Relaxed point defects in TiVGaC (Pnma)

Each is one defect in a periodic cell, named by the atoms that it adds and removes. Nearby atoms may have rearranged, and its site needn't be the most stable one. Unless it was free, the lattice is the bulk crystal's, which may come from another functional.

One C vacancy (C23Ga24Ti24V24, net moment 0.9 μB), relaxed in r2SCAN:
95
Lattice="0 8.9195 -5.1583 0 -17.8391 0 -13.1367 0 0" pbc="T T T"
Ti -12.045 2.23 -4.833
Ga -3.312 -9.655 -4.73
Ti -11.982 -6.69 -4.711
V -7.687 -6.69 -4.743
Ga -3.288 -6.69 -4.702
Ti -11.978 -3.714 -4.729
V -7.686 -3.717 -4.741
Ga -3.312 -3.725 -4.73
Ga -3.327 -0.758 -4.739
Ti -11.991 -0.731 -4.735
V -7.681 -0.744 -4.739
V -7.677 2.23 -4.742
Ga -3.328 2.23 -4.733
Ti -11.991 5.191 -4.735
V -7.681 5.204 -4.739
Ga -3.327 5.218 -4.739
Ti -11.978 8.174 -4.729
V -7.686 8.177 -4.741
C -6.595 -8.177 -3.913
C -6.595 -5.202 -3.913
C -6.592 -2.231 -3.911
C -6.591 0.743 -3.91
C -6.591 3.717 -3.91
C -6.592 6.691 -3.911
C -0.02 -11.151 -3.827
C -0.014 -8.178 -3.816
C -0.014 -5.201 -3.816
C -0.02 -2.228 -3.827
C -0.037 0.748 -3.841
C -0.037 3.712 -3.841
Ga -9.914 2.23 -3.07
Ga -9.89 -12.637 -2.998
V -1.118 -12.638 -2.998
Ga -9.888 -9.661 -3
Ti -5.412 -9.66 -3.013
V -1.096 -9.66 -2.984
Ga -9.887 -6.69 -2.964
Ti -5.42 -6.69 -3.016
Ga -9.888 -3.719 -3
Ti -5.412 -3.719 -3.013
V -1.096 -3.719 -2.984
Ga -9.89 -0.742 -2.998
Ti -5.415 -0.744 -3.01
V -1.118 -0.742 -2.998
Ti -5.418 2.23 -3.005
V -1.118 2.23 -3.017
Ti -5.415 5.204 -3.01
V -0.972 -6.69 -2.799
V -12.027 -11.159 -2.165
Ga -3.248 -11.148 -2.157
V -11.995 -8.218 -2.172
Ga -3.242 -8.158 -2.174
V -11.995 -5.161 -2.172
Ga -3.242 -5.222 -2.174
V -12.027 -2.221 -2.165
Ga -3.248 -2.231 -2.157
Ga -3.249 0.746 -2.164
V -12.034 0.752 -2.186
V -12.034 3.708 -2.186
Ga -3.249 3.714 -2.164
Ti -7.726 -11.15 -2.145
Ti -7.725 -8.179 -2.144
Ti -7.725 -5.2 -2.144
Ti -7.726 -2.23 -2.145
Ti -7.732 0.745 -2.149
Ti -7.732 3.714 -2.149
C -13.114 -12.649 -1.334
C -13.11 -9.67 -1.33
C -13.11 -3.709 -1.33
C -13.114 -0.731 -1.334
C -13.114 2.23 -1.333
C -6.552 -15.609 -1.245
C -6.549 -12.64 -1.247
C -6.544 -9.665 -1.246
C -6.544 -6.69 -1.247
C -6.544 -3.715 -1.246
C -6.549 -0.739 -1.247
Ga -9.823 -17.086 -0.416
V -5.454 -17.094 -0.415
Ti -1.146 -17.088 -0.416
Ga -9.823 -14.132 -0.416
V -5.454 -14.125 -0.415
Ti -1.146 -14.131 -0.416
V -5.454 -11.155 -0.417
Ti -1.152 -11.156 -0.432
Ga -9.821 -11.14 -0.419
Ga -9.82 -8.168 -0.429
V -5.451 -8.177 -0.415
Ti -1.202 -8.221 -0.417
Ga -9.82 -5.212 -0.429
V -5.451 -5.202 -0.415
Ti -1.202 -5.158 -0.417
Ga -9.821 -2.24 -0.419
V -5.454 -2.225 -0.417
Ti -1.152 -2.224 -0.432
